Relaxed point defects in AlSbO4 (I41md)

Each is one defect in a periodic cell, named by the atoms that it adds and removes. Nearby atoms may have rearranged, and its site needn't be the most stable one. Unless it was free, the lattice is the bulk crystal's, which may come from another functional.

One interstitial Sb atom (Al16O64Sb17, charge +4, atomic moments summing to 0.8 μB), loosely relaxed in r2SCAN:
97
Lattice="6.4177 -6.4177 5.9514 6.4177 6.4177 5.9514 -6.4177 -6.4177 5.9514" pbc="T T T"
O 1.351 -0.127 1.508
O -0.263 -2.09 2.949
Sb 1.499 -1.426 2.988
O 1.936 -3.029 4.283
O -2.064 -3.214 4.417
O 4.433 -3.247 4.446
O 1.344 -0.136 4.429
O 4.445 3.198 4.443
Al 3.385 0.161 4.493
Sb -0.159 -3.383 4.572
O -3.25 -5.127 5.81
O 3.096 -5.156 5.851
O 0.015 -2 5.945
O 3.247 -1.205 5.888
Al 0.024 -0.04 5.938
O 3.167 1.247 5.926
O 0.057 -4.548 6.048
Sb 3.222 -3.181 6.018
O 6.43 -1.922 5.963
O 6.438 4.442 6.035
O 5.077 -6.403 7.143
O -1.167 -6.396 7.38
O 1.202 -6.417 7.415
Sb 3.113 -6.45 7.379
Sb -3.064 -6.2 7.376
O -1.937 -3.241 7.423
Al 0.014 -3.213 7.428
Al 6.447 -3.139 7.376
O 1.225 -0.05 7.389
O 5.191 0.03 7.383
O 7.644 -0.012 7.413
Al 6.204 3.081 7.351
O 1.965 -3.225 7.505
O 4.514 -3.2 7.462
Sb 3.21 0.008 7.483
O 4.407 3.175 7.458
O -0.059 -8.403 8.896
O -3.02 -7.602 8.947
O 3.273 -7.643 8.937
O 3.523 -5.19 8.936
O 0.016 -4.442 8.893
O 6.468 -4.3 8.877
Al 3.267 -3.119 8.892
O -0.004 -2.003 8.884
O 6.396 -1.959 8.883
O 3.167 1.283 8.947
O 6.414 1.961 8.872
Sb 0.001 -6.424 8.985
Sb 5.589 -5.983 8.98
O -3.144 -5.099 8.967
O 3.25 -1.262 8.961
Sb -0.002 -0.016 8.965
Sb 6.408 -0.019 8.959
O 9.608 1.215 8.976
O 1.973 -9.562 10.342
O 8.418 -3.193 10.337
Al 3.203 0.008 10.338
O 1.286 -6.389 10.428
Al 3.099 -6.431 10.441
O 2.021 -3.207 10.367
O 4.465 -3.216 10.382
O 1.283 -0.05 10.443
O 7.685 -0.019 10.433
Al 9.626 -0.041 10.354
Sb 0.022 -9.646 10.463
O -1.226 -6.374 10.484
Sb 0.015 -3.211 10.456
Sb 6.459 -3.132 10.481
O 5.141 0.056 10.455
O 4.985 -6.388 10.748
O 9.566 -1.234 11.802
Al 0.018 -0.029 11.822
Al 6.44 -0.035 11.841
Sb 3.149 -9.57 11.939
O 3.124 -7.623 11.867
Al 0.036 -6.423 11.886
O 3.074 -5.126 11.935
O 0.051 -4.502 11.937
O 6.509 -4.496 11.887
Sb 3.238 -3.152 11.932
Sb 9.582 -3.2 11.919
O 3.272 -1.177 11.879
O 0.074 -10.914 11.955
O 6.409 -1.916 11.973
Al 6.457 -3.233 13.349
O 1.936 -9.621 13.442
Sb 3.21 -6.442 13.429
O 5.194 -6.419 13.352
O 4.519 -3.275 13.396
O 8.331 -3.155 13.421
O 1.969 -3 13.607
Al 3.244 -9.584 14.832
O 6.412 -4.438 14.836
Al 3.461 -3.475 14.84
Al 9.571 -3.219 14.821
O 3.236 -7.709 14.898
O 5.142 -6.423 16.389

One interstitial Sb atom (Al16O64Sb17, charge +2, atomic moments summing to 0.9 μB), loosely relaxed in r2SCAN:
97
Lattice="6.4177 -6.4177 5.9514 6.4177 6.4177 5.9514 -6.4177 -6.4177 5.9514" pbc="T T T"
O 1.393 0.004 1.298
O -0.356 -2.265 2.937
Sb 1.245 -1.088 3.019
O -2.044 -3.252 4.44
O 4.424 -3.234 4.415
O 1.957 -3.13 4.375
O 4.44 3.198 4.423
Sb -0.095 -3.379 4.543
Al 3.367 0.119 4.502
O 1.451 -0.003 4.672
O -3.167 -5.147 5.818
O 3.094 -5.182 5.855
O -0.001 -1.99 5.943
O 3.304 -1.228 5.923
Al 0.038 -0.007 5.948
O 3.26 1.24 5.941
O 0.036 -4.547 6.042
Sb 3.198 -3.202 5.993
O 6.427 -1.917 5.96
O 6.418 4.453 6.016
O 5.055 -6.356 7.106
Sb 3.121 -6.473 7.365
O -1.153 -6.4 7.378
O 1.213 -6.418 7.415
Sb -3.064 -6.275 7.374
O -1.937 -3.224 7.443
Al 0.007 -3.201 7.412
Al 6.434 -3.142 7.369
O 1.241 -0.033 7.407
O 5.209 0.006 7.391
O 7.654 -0.04 7.399
O 4.436 3.149 7.44
Al 6.29 3.07 7.374
O 1.957 -3.227 7.506
O 4.498 -3.217 7.456
Sb 3.232 -0.006 7.484
O -0.031 -8.39 8.888
O 3.29 -7.655 8.938
O -3.087 -7.606 8.937
O 3.49 -5.201 8.934
O 0.011 -4.437 8.888
O 6.413 -4.263 8.881
Al -3.186 -3.185 8.878
Al 3.254 -3.125 8.889
O -0.001 -1.997 8.879
O 6.406 -1.962 8.884
O 9.647 -1.286 8.95
O 6.457 1.887 8.877
Al 3.195 3.187 8.876
Sb 0.004 -6.415 8.982
Sb 5.527 -5.947 8.98
O -3.148 -5.119 8.951
O 3.254 -1.269 8.965
Sb 0.012 -0.006 8.966
Sb 6.432 -0.038 8.962
O 9.612 1.247 8.968
O 3.196 1.27 8.951
O 1.975 -9.579 10.344
O 8.41 -3.215 10.347
Al 3.228 0.001 10.347
Al 9.632 -0.023 10.348
Sb 0.003 -9.633 10.449
O 1.294 -6.404 10.425
O 2.012 -3.219 10.354
O 4.448 -3.226 10.391
O 1.296 -0.032 10.43
O 5.16 0.02 10.449
O 7.701 -0.042 10.445
O -1.227 -6.389 10.474
Al 3.114 -6.445 10.464
Sb 0.01 -3.201 10.456
Sb 6.442 -3.129 10.493
O 4.969 -6.329 10.78
O 9.573 -1.254 11.788
O 3.31 -1.204 11.843
Al 0.034 -0.002 11.82
Al 6.443 -0.026 11.837
O 0.047 -10.888 11.933
Sb 3.167 -9.599 11.941
O 3.138 -7.644 11.881
Al 0.032 -6.425 11.887
O 3.072 -5.154 11.921
O 0.038 -4.51 11.923
O 6.479 -4.459 11.927
Sb 9.6 -3.22 11.923
Sb 3.203 -3.175 11.956
O 6.42 -1.905 11.977
O 1.93 -9.63 13.434
Sb 3.218 -6.426 13.435
O 5.205 -6.415 13.363
O 4.495 -3.249 13.427
Al 6.436 -3.218 13.36
O 8.345 -3.163 13.427
O 1.937 -3.096 13.5
O 6.432 -4.43 14.831
Al 3.305 -3.361 14.839
O 5.151 -6.414 16.379

O in place of one Al atom (Al15O65Sb16, charge +1), loosely relaxed in r2SCAN:
96
Lattice="6.4177 -6.4177 5.9514 6.4177 6.4177 5.9514 -6.4177 -6.4177 5.9514" pbc="T T T"
O 1.29 0.007 1.508
O 0.001 -2.011 2.932
Sb 0 -0.001 2.927
O 3.26 -1.285 3.034
O 3.264 1.286 3.035
O -1.994 -3.219 4.427
O 1.994 -3.22 4.427
O 4.438 -3.208 4.425
Al 3.199 0 4.426
O 4.438 3.208 4.426
Sb 0 -3.198 4.508
O 1.274 0.001 4.455
Al 0 0 5.796
O -3.205 -5.203 5.901
O 3.208 -5.202 5.902
O 3.218 -1.222 5.92
O 3.22 1.221 5.919
O 0 -4.481 5.985
O 6.41 -4.369 5.993
Sb -3.213 -3.212 6.004
Sb 3.213 -3.212 6.003
O 0 -1.923 5.981
O 6.418 -1.923 6.006
O 6.418 1.91 6.004
Sb 3.213 3.213 6.004
O 6.413 4.366 6.001
O 1.247 0 7.309
O -1.224 -6.417 7.401
O 1.224 -6.416 7.401
Al 0 -3.21 7.383
Al 6.418 -3.189 7.445
O 5.198 -0.005 7.409
O 7.639 -0.003 7.407
Al 6.418 3.19 7.438
Sb -3.224 -6.417 7.509
Sb 3.225 -6.417 7.51
O 5.128 -6.413 7.46
O -1.927 -3.195 7.478
O 1.926 -3.195 7.478
O 4.471 -3.181 7.501
Sb 3.227 0.001 7.486
O 4.47 3.179 7.501
Sb -0.001 -0.001 8.759
O 0.001 -8.409 8.865
O 0 -4.423 8.871
O 6.417 -4.406 8.885
Al -3.192 -3.23 8.904
Al 3.191 -3.23 8.904
O 0 -1.958 8.883
O 6.419 -1.968 8.9
O 6.418 1.968 8.898
O 3.156 -7.704 8.986
Sb 0 -6.415 8.968
O 3.154 -5.132 8.987
O 3.148 -1.243 9.012
O 9.687 -1.244 9.01
Sb 6.421 0.001 8.965
O 3.151 1.245 9.01
O 9.684 1.246 9.009
Sb -0.001 -9.58 10.441
O 1.978 -9.629 10.377
Al 3.219 -6.418 10.377
O 5.144 -6.418 10.406
O 1.979 -3.208 10.378
O 4.424 -3.197 10.378
O 8.411 -3.198 10.378
Al 3.395 0.001 10.421
Al 9.447 0.001 10.421
O -1.266 -6.422 10.46
O 1.265 -6.422 10.461
Sb -0.001 -3.25 10.452
Sb 6.418 -3.219 10.46
O 1.12 0.003 10.46
O 5.184 0 10.464
O 7.656 0 10.464
O 3.199 -7.639 11.871
Al -0.001 -6.415 11.86
O 3.2 -5.196 11.87
O 6.418 -4.494 11.933
O 6.418 -1.936 11.937
O 3.211 -1.213 11.853
O 9.625 -1.214 11.854
Al 6.419 0.001 11.896
Sb 3.204 -3.204 11.955
O 5.172 -6.418 13.259
Al 6.418 -3.208 13.332
Sb 3.193 -6.417 13.436
O 4.492 -3.222 13.429
O 8.344 -3.223 13.429
O 1.946 -9.602 13.451
O 1.947 -3.237 13.451
O 6.417 -4.459 14.833
Al 3.224 -3.188 14.853
Al 9.61 -3.189 14.854
O 5.288 -6.416 16.404
O 6.418 -6.395 17.304

O in place of one Al atom (Al15O65Sb16, charge -1), loosely relaxed in r2SCAN:
96
Lattice="6.4177 -6.4177 5.9514 6.4177 6.4177 5.9514 -6.4177 -6.4177 5.9514" pbc="T T T"
O 1.331 0.152 1.682
O 0.008 -1.987 2.935
O 3.268 -1.275 3.042
O -1.99 -3.213 4.422
O 1.979 -3.19 4.424
O 4.409 -3.206 4.414
Al 3.189 0.016 4.435
O 4.437 3.238 4.422
Sb -0.003 -3.189 4.503
O 1.258 0.016 4.518
O -3.216 -5.215 5.896
O 3.161 -5.189 5.909
O 3.199 -1.211 5.923
O 3.198 1.235 5.932
O 0.008 -4.478 5.975
O 6.438 -4.391 6
Sb 3.211 -3.215 5.996
O -0.006 -1.923 5.982
O 6.398 -1.861 5.988
O 6.398 1.986 5.987
O -1.212 -6.421 7.39
O 1.236 -6.426 7.404
Al -0.004 -3.2 7.367
Al 6.413 -3.214 7.386
O 1.177 -0.01 7.446
O 7.607 0.043 7.37
O 5.167 0.05 7.411
Al 6.433 3.215 7.433
Sb -3.207 -6.395 7.526
Sb 3.254 -6.41 7.486
O 5.157 -6.449 7.477
O -1.941 -3.203 7.451
O 1.926 -3.182 7.474
O 4.471 -3.194 7.481
Sb 3.169 0.002 7.5
O 4.498 3.235 7.473
O -0.002 -4.459 8.824
O -0.006 -8.426 8.898
Sb 6.39 -6.386 8.947
O 6.374 -4.387 8.911
Al 3.211 -3.217 8.884
O -0.03 -2.008 8.852
O 6.416 -1.967 8.884
O 9.536 -1.282 8.921
O 9.532 1.3 8.916
O 6.418 1.99 8.889
O 3.155 -7.692 8.98
Sb 0.003 -6.45 8.963
O -3.108 -5.108 9.005
O 3.172 -5.124 8.976
O 3.262 -1.278 8.974
Sb 6.426 0.005 8.955
O 3.175 1.257 9.009
O 1.987 -9.611 10.364
Al 3.199 -6.411 10.367
Sb -0.002 -3.276 10.369
O 1.981 -3.191 10.364
O 4.426 -3.193 10.383
O 8.407 -3.212 10.377
O 1.314 -0.29 10.364
Al 3.345 -0.029 10.4
O 7.688 0.005 10.445
Al 9.595 0.01 10.356
Sb -0.015 -9.633 10.499
O -1.273 -6.382 10.451
O 1.256 -6.372 10.453
O 5.125 -6.411 10.462
Sb 6.42 -3.2 10.463
O 5.183 0.008 10.463
O 0.698 -0.532 11.638
O 3.169 -7.639 11.848
Al 6.411 -6.408 11.85
O 3.174 -5.181 11.849
O 0.029 -1.951 11.832
Sb 3.178 -9.637 11.941
Al -0.032 -6.409 11.862
O 6.418 -4.475 11.948
Sb 3.213 -3.201 11.949
Sb 9.627 -3.189 11.948
O 3.263 -1.218 11.883
O 9.582 -1.22 11.859
Al 6.453 0.005 11.877
O 6.427 -1.933 11.951
O 5.148 -6.411 13.286
O 1.934 -9.627 13.438
Sb 3.17 -6.415 13.413
O 1.924 -3.154 13.416
O 4.483 -3.226 13.433
Al 6.425 -3.226 13.366
O 8.359 -3.224 13.436
Al 3.204 -9.622 14.834
Al 3.203 -3.19 14.844
Sb 6.257 -6.418 14.92
O 6.445 -4.443 14.855
Al 9.617 -3.184 14.851
O 4.976 -6.424 16.25

O in place of one Al atom (Al15O65Sb16, charge -3), loosely relaxed in r2SCAN:
96
Lattice="6.4177 -6.4177 5.9514 6.4177 6.4177 5.9514 -6.4177 -6.4177 5.9514" pbc="T T T"
O 1.29 -0.17 1.555
O -0.037 -2.027 2.952
Sb 0.006 -0.013 2.954
O 3.234 1.278 3.02
O -2.005 -3.223 4.441
O 1.966 -3.215 4.424
O 4.384 -3.144 4.368
Al 3.197 -0.016 4.418
O 4.419 3.183 4.413
Sb -0.017 -3.214 4.511
O 1.269 -0.02 4.502
O -3.15 -5.208 5.919
O 3.157 -5.214 5.889
O 3.216 -1.243 5.909
Al -0.003 -0.021 5.919
O 3.217 1.208 5.908
O -0.003 -4.492 5.994
Sb 3.235 -3.24 5.973
O 0.002 -1.951 5.994
O 6.38 -1.962 5.975
O 6.421 1.856 5.972
Sb 3.228 3.206 6
O 6.406 4.371 6.004
O -1.226 -6.425 7.401
O 1.227 -6.423 7.399
Al 0.007 -3.21 7.412
O 1.212 -0.021 7.401
O 5.191 -0.032 7.389
O 7.635 -0.034 7.385
Al 6.416 3.205 7.377
Sb -3.247 -6.438 7.489
Sb 3.246 -6.428 7.485
O 5.141 -6.388 7.484
O 4.519 -3.269 7.458
O -1.926 -3.206 7.473
O 1.961 -3.223 7.458
Al 6.453 -3.15 7.48
Sb 3.18 -0.02 7.485
O 4.479 3.19 7.487
O 0.001 -8.412 8.871
O 0.008 -4.444 8.897
O 6.444 -4.415 8.936
Al -3.184 -3.205 8.907
Al 3.225 -3.238 8.88
O 0.04 -2.028 8.868
O 6.402 -1.975 8.925
O 3.312 -1.322 8.928
O 9.482 -1.301 8.942
O 3.294 1.275 8.936
O 9.537 1.286 8.936
O 6.412 1.975 8.88
Al 3.209 3.197 8.889
O -3.15 -7.71 8.979
O 3.173 -7.717 8.974
Sb 0.001 -6.424 8.968
O 3.157 -5.149 8.982
Sb 6.415 0.005 8.96
Sb -0.002 -0.015 9.093
O 1.43 -0.029 10.288
Sb -0.016 -9.66 10.429
O 1.98 -9.636 10.353
O -1.277 -6.44 10.446
Al 3.221 -6.438 10.374
O 5.15 -6.429 10.446
O 2.009 -3.229 10.357
O 4.441 -3.24 10.38
O 8.405 -3.224 10.398
Al 3.215 -0.022 10.358
Al 9.596 -0.026 10.354
O 1.272 -6.465 10.451
Sb 0.005 -3.191 10.48
Sb 6.424 -3.229 10.485
O 5.149 -0.002 10.451
O 7.672 -0.003 10.458
O -0.503 -11.236 11.418
O 3.203 -7.66 11.853
Al -0.006 -6.437 11.858
O 3.196 -5.211 11.86
Sb 3.191 -3.213 11.94
O 3.272 -1.239 11.854
O 9.57 -1.24 11.871
Al 6.411 -0.003 11.871
Sb 3.168 -9.656 11.964
O 6.419 -4.499 11.952
O 6.414 -1.944 11.953
O 0.626 -10.82 12.305
O 5.204 -6.442 13.343
Sb 3.235 -6.44 13.442
O 1.931 -3.217 13.428
O 4.474 -3.231 13.413
Al 6.414 -3.236 13.353
O 8.355 -3.234 13.422
O 1.984 -9.526 13.504
O 6.414 -4.43 14.774
Al 3.188 -3.205 14.828
O 4.939 -6.616 16.152

O in place of one Al atom (Al15O65Sb16, charge -2, atomic moments summing to 0.9 μB), loosely relaxed in r2SCAN:
96
Lattice="6.4177 -6.4177 5.9514 6.4177 6.4177 5.9514 -6.4177 -6.4177 5.9514" pbc="T T T"
O 1.29 -0.106 1.548
O -0.021 -2.026 2.947
O 3.258 -1.295 3.024
Sb 0.003 -0.02 2.959
O 3.249 1.273 3.026
O -2.003 -3.22 4.434
O 1.974 -3.215 4.422
O 4.399 -3.147 4.374
Al 3.198 -0.017 4.417
O 4.424 3.183 4.416
Sb -0.01 -3.213 4.507
O 1.27 -0.021 4.498
O 5.784 -4.787 5.493
O -3.17 -5.201 5.92
O 3.151 -5.208 5.896
O 3.219 -1.243 5.907
Al 0.002 -0.019 5.908
O 3.224 1.208 5.904
O 0.001 -4.49 5.991
Sb -3.221 -3.231 6.011
Sb 3.22 -3.232 5.98
O -0.003 -1.95 5.993
O 6.402 -2.019 5.979
O 6.428 1.848 5.978
Sb 3.23 3.207 5.996
O 6.411 4.372 6.005
O -1.223 -6.418 7.399
O 1.229 -6.42 7.397
Al 0.007 -3.209 7.411
O 5.202 -0.053 7.38
O 7.643 -0.061 7.395
O 1.225 -0.021 7.385
Al 6.417 3.202 7.378
Sb -3.236 -6.436 7.491
Sb 3.243 -6.432 7.493
O 5.14 -6.396 7.484
O 4.513 -3.269 7.459
O -1.926 -3.214 7.479
O 1.953 -3.213 7.468
Al 6.437 -3.171 7.5
Sb 3.197 -0.017 7.478
O 4.48 3.192 7.484
O 0.006 -8.399 8.843
O 0.011 -4.435 8.899
O 6.437 -4.42 8.936
Al -3.185 -3.226 8.907
Al 3.222 -3.236 8.886
O 0.009 -2.017 8.88
O 6.406 -1.979 8.923
O 3.298 -1.313 8.931
O 3.298 1.276 8.931
O 9.55 1.283 8.947
O 6.414 1.972 8.879
Al 3.212 3.194 8.884
O 3.167 -7.724 8.979
Sb 0.005 -6.409 8.965
O 3.155 -5.151 8.984
O 9.578 -1.293 8.96
Sb 0.036 -0.023 9.045
Sb 6.407 0.003 8.962
O 1.413 0.017 10.296
O 1.968 -9.662 10.371
Sb -0.015 -9.622 10.378
O -1.266 -6.465 10.448
Al 3.223 -6.438 10.375
O 5.149 -6.433 10.448
O 2.007 -3.225 10.357
O 4.441 -3.236 10.38
O 8.407 -3.218 10.389
Al 3.21 -0.014 10.359
Al 9.576 -0.009 10.37
O 1.273 -6.48 10.453
Sb 0.007 -3.201 10.49
Sb 6.424 -3.228 10.483
O 5.146 0 10.453
O 7.672 -0.012 10.451
O 3.211 -7.66 11.861
Al 0.004 -6.442 11.859
O 3.198 -5.211 11.861
O 6.421 -4.501 11.949
Sb 3.193 -3.208 11.939
O 6.416 -1.942 11.948
O 3.26 -1.233 11.854
O 9.583 -1.233 11.865
Al 6.412 -0.003 11.87
O 0.494 -10.945 12.283
Al 6.416 -3.232 13.337
Sb 3.235 -6.43 13.441
O 5.211 -6.433 13.356
O 1.935 -3.224 13.427
O 4.478 -3.232 13.413
O 8.354 -3.235 13.419
O 1.961 -9.574 13.476
O 6.413 -4.427 14.782
Al 3.188 -3.204 14.824
O 4.993 -6.509 16.221

O in place of one Sb atom (Al16O65Sb15, charge +1), loosely relaxed in r2SCAN:
96
Lattice="6.4177 -6.4177 5.9514 6.4177 6.4177 5.9514 -6.4177 -6.4177 5.9514" pbc="T T T"
Al 0.002 -0.004 0.078
O 1.261 0.012 1.38
O 0.005 -2.042 2.916
O 3.23 -1.268 3.026
O 3.235 1.271 3.024
O -1.99 -3.209 4.405
O 1.994 -3.21 4.404
O 4.436 -3.2 4.415
Al 3.396 0.004 4.385
O 4.436 3.2 4.416
Sb 0.002 -3.186 4.466
O 1.064 0.018 4.48
O -3.168 -5.185 5.885
O 3.172 -5.184 5.882
O 3.148 -1.199 5.856
O 3.156 1.2 5.86
O 0.002 -4.46 5.96
O 6.421 -4.483 5.993
Sb -3.192 -3.209 5.979
Sb 3.196 -3.209 5.977
O 0.002 -1.903 5.981
O 6.42 -1.934 5.983
O 6.42 1.931 5.985
O 6.421 4.479 5.996
Al 0 -0.002 6.085
O 5.156 -6.406 7.322
O -1.237 -6.416 7.376
O 1.243 -6.414 7.375
Al 0.002 -3.203 7.389
Al 6.418 -3.233 7.404
O 1.225 -0.001 7.446
O 5.19 -0.009 7.367
O 7.649 -0.008 7.367
Al 6.42 3.227 7.416
Sb -3.27 -6.418 7.468
Sb 3.275 -6.417 7.464
O -1.924 -3.196 7.468
O 1.928 -3.195 7.466
O 4.473 -3.192 7.453
Sb 3.212 -0.002 7.469
O 4.472 3.185 7.458
O 0.004 -8.402 8.873
Sb 0.005 -6.416 8.913
O 0.003 -4.433 8.872
O 6.423 -4.379 8.901
Al -3.207 -3.213 8.881
Al 3.211 -3.212 8.88
O 0.003 -1.988 8.893
O 6.42 -1.979 8.864
O 6.42 1.951 8.864
Al 3.211 3.211 8.882
O 3.193 -7.686 8.974
O 3.19 -5.146 8.973
O 3.214 -1.275 8.95
O 9.626 -1.276 8.951
Sb 0.002 -0.003 9.04
Sb 6.419 -0.006 8.952
O 3.213 1.272 8.951
O 9.627 1.272 8.951
O 6.402 -6.347 9.59
Al 3.037 -6.414 10.334
O 1.987 -9.618 10.367
O -1.226 -6.419 10.439
O 1.236 -6.418 10.439
O 5.323 -6.398 10.446
O 1.988 -3.218 10.367
O 4.43 -3.209 10.363
Sb 6.42 -3.215 10.444
O 8.41 -3.208 10.364
Al 3.218 -0.003 10.375
O 5.146 -0.008 10.438
O 7.693 -0.009 10.437
Al 9.621 -0.004 10.374
Sb 0.003 -9.62 10.454
Sb 0.003 -3.217 10.455
O 1.29 -0.003 10.477
O 3.272 -7.617 11.809
O 3.266 -5.217 11.814
O 3.249 -1.235 11.84
O 9.591 -1.235 11.838
Al 6.419 0.007 11.849
Al 0.003 -6.418 11.862
O 6.42 -4.505 11.946
Sb 3.224 -3.208 11.931
Sb 9.616 -3.209 11.932
O 6.42 -1.948 11.931
O 1.949 -9.611 13.406
Sb 3.209 -6.42 13.42
O 5.196 -6.419 13.398
O 1.951 -3.231 13.409
O 4.493 -3.22 13.423
Al 6.42 -3.214 13.352
O 8.347 -3.221 13.422
O 6.42 -4.434 14.848
Al 3.211 -3.206 14.833
O 5.131 -6.42 16.428

O in place of one Sb atom (Al16O65Sb15, charge -1, atomic moments summing to 1.8 μB), loosely relaxed in r2SCAN:
96
Lattice="6.4177 -6.4177 5.9514 6.4177 6.4177 5.9514 -6.4177 -6.4177 5.9514" pbc="T T T"
Al 0.002 -0.001 0.074
O 1.253 0.002 1.386
O 0.003 -2.083 2.904
O 3.228 -1.269 3.019
O 3.229 1.27 3.018
O -1.996 -3.211 4.407
O 2 -3.212 4.407
O 4.435 -3.197 4.414
Al 3.339 0.001 4.383
O 4.435 3.199 4.414
Sb 0.002 -3.176 4.459
O 1.105 -0.001 4.544
O -3.168 -5.184 5.887
O 3.174 -5.184 5.886
O 3.152 -1.202 5.865
O 3.154 1.203 5.865
O 0.002 -4.464 5.953
O 6.42 -4.473 5.991
Sb -3.189 -3.211 5.979
Sb 3.193 -3.211 5.979
O 0.002 -1.925 6.001
O 6.42 -1.927 5.982
O 6.42 1.928 5.981
O 6.42 4.474 5.99
Al 0.001 0 6.069
O 5.169 -6.417 7.336
O -1.238 -6.418 7.379
O 1.243 -6.417 7.379
Al 0.002 -3.21 7.383
O 4.463 -3.181 7.45
Al 6.42 -3.224 7.421
O 1.226 0.001 7.449
O 5.186 0 7.359
O 7.653 0.001 7.359
O 4.463 3.183 7.45
Al 6.42 3.224 7.419
Sb -3.275 -6.418 7.466
Sb 3.279 -6.418 7.465
O -1.923 -3.203 7.472
O 1.927 -3.203 7.471
Sb 3.215 0.001 7.47
O 0.003 -8.402 8.874
Sb 0.004 -6.418 8.921
O 0.002 -4.433 8.874
O 6.42 -4.33 8.859
Al -3.21 -3.214 8.878
Al 3.213 -3.214 8.878
O 0.003 -1.987 8.891
O 6.421 -1.93 8.863
O 3.211 -1.273 8.949
O 9.628 -1.273 8.949
O 3.211 1.275 8.95
O 9.628 1.275 8.95
O 6.42 1.932 8.863
O 3.193 -7.687 8.969
O 3.194 -5.147 8.969
Sb 0.002 0 9.04
Sb 6.419 0.001 8.958
O 6.412 -6.411 9.624
Al 3.089 -6.417 10.334
O 1.987 -9.617 10.365
O -1.243 -6.417 10.436
O 1.25 -6.417 10.436
O 1.987 -3.219 10.365
O 4.421 -3.204 10.359
Sb 6.42 -3.239 10.411
O 8.419 -3.205 10.359
Al 3.223 0 10.374
O 5.141 0.001 10.442
O 7.698 0.001 10.442
Al 9.616 0 10.374
Sb 0.002 -9.624 10.46
O 5.302 -6.419 10.502
Sb 0.002 -3.21 10.46
O 1.291 0.001 10.472
O 3.268 -7.62 11.817
O 3.268 -5.214 11.817
O 3.25 -1.232 11.839
O 9.589 -1.233 11.838
Al 6.42 0.001 11.843
Al 0.003 -6.417 11.858
Sb 3.228 -3.206 11.931
Sb 9.611 -3.206 11.93
O 6.42 -1.952 11.906
O 6.419 -4.492 11.952
Al 6.42 -3.208 13.334
O 1.959 -9.6 13.401
Sb 3.206 -6.417 13.422
O 5.195 -6.417 13.401
O 1.959 -3.234 13.402
O 4.495 -3.214 13.423
O 8.344 -3.214 13.422
O 6.419 -4.43 14.843
Al 3.209 -3.202 14.829
Al 9.63 -3.202 14.829
O 5.131 -6.418 16.424

O in place of one Sb atom (Al16O65Sb15, charge -3), loosely relaxed in r2SCAN:
96
Lattice="6.4177 -6.4177 5.9514 6.4177 6.4177 5.9514 -6.4177 -6.4177 5.9514" pbc="T T T"
O 1.246 -0.018 1.336
O 0.016 -2.002 3.002
O -1.992 -3.176 4.424
O 1.995 -3.193 4.426
O 4.429 -3.219 4.418
Al 3.133 0.005 4.427
O 4.435 3.229 4.419
Sb 0.009 -3.193 4.527
O 1.435 0.004 4.707
Al 0.171 0.01 5.839
O -3.155 -5.181 5.882
O 3.1 -5.172 5.873
Al 6.434 -6.393 6.015
O -0.008 -4.48 5.996
Sb -3.207 -3.223 5.994
Sb 3.207 -3.21 6.002
O -0.006 -1.937 6.017
O 6.41 -1.923 5.998
O 3.323 -1.244 5.961
O 3.331 1.258 5.963
O 6.402 1.945 6
O 6.401 4.477 5.979
O 5.089 -6.316 7.183
O -1.261 -6.43 7.375
O 1.21 -6.42 7.396
Al 6.414 -3.28 7.449
Al -0.006 -3.2 7.408
O 1.244 0.005 7.445
O 5.212 0.025 7.407
O 7.657 0.034 7.379
Al 6.398 3.273 7.417
Sb -3.337 -6.419 7.492
Sb 3.255 -6.408 7.469
O -1.93 -3.182 7.476
O 1.925 -3.199 7.488
O 4.466 -3.239 7.48
Sb 3.223 0.006 7.488
O 4.473 3.273 7.494
O -0.01 -8.405 8.87
Sb -0.056 -6.417 8.94
O -0.013 -4.426 8.884
O 6.404 -4.383 8.87
Al -3.217 -3.24 8.89
Al 3.219 -3.23 8.894
O -0.001 -1.988 8.892
O 6.429 -1.932 8.877
O 9.616 1.287 8.95
O 6.425 1.999 8.886
O -3.158 -7.705 8.961
O 3.113 -7.695 8.963
O 3.167 -5.156 8.987
O -3.149 -5.131 8.957
O 3.23 -1.273 8.969
O 9.612 -1.271 8.956
Sb 6.435 0.009 8.968
O 3.23 1.289 8.969
O 5.627 -6.867 9.235
O 1.984 -9.617 10.366
O 1.223 -6.41 10.445
Al 3.089 -6.443 10.358
Sb 6.429 -3.3 10.393
O 1.974 -3.215 10.371
O 4.411 -3.22 10.37
O 8.431 -3.221 10.379
O 1.278 0.003 10.441
Al 3.218 0.004 10.385
O 5.152 0.023 10.444
Al 9.618 0.01 10.376
Sb -0.005 -9.605 10.461
O 5.114 -6.564 10.48
O -1.287 -6.414 10.451
Sb -0.007 -3.206 10.466
O 7.691 0.021 10.452
O 3.23 -5.205 11.832
O 3.266 -1.232 11.83
O 9.548 -1.229 11.831
O 0.021 -10.868 11.914
O 3.167 -7.643 11.856
Al -0.026 -6.414 11.865
O 6.377 -4.504 11.946
Sb 3.215 -3.193 11.936
Sb 9.624 -3.195 11.949
O 6.415 -1.975 11.892
Al 6.403 -0.031 11.862
O 5.209 -6.427 13.337
Al 6.406 -3.222 13.321
O 1.949 -9.625 13.421
Sb 3.229 -6.415 13.428
O 1.931 -3.196 13.419
O 4.478 -3.226 13.424
O 8.339 -3.23 13.425
O 6.413 -4.416 14.834
Al 3.204 -3.173 14.84
Al 9.615 -3.189 14.843
Sb 6.411 -6.409 14.937
O 5.124 -6.406 16.382
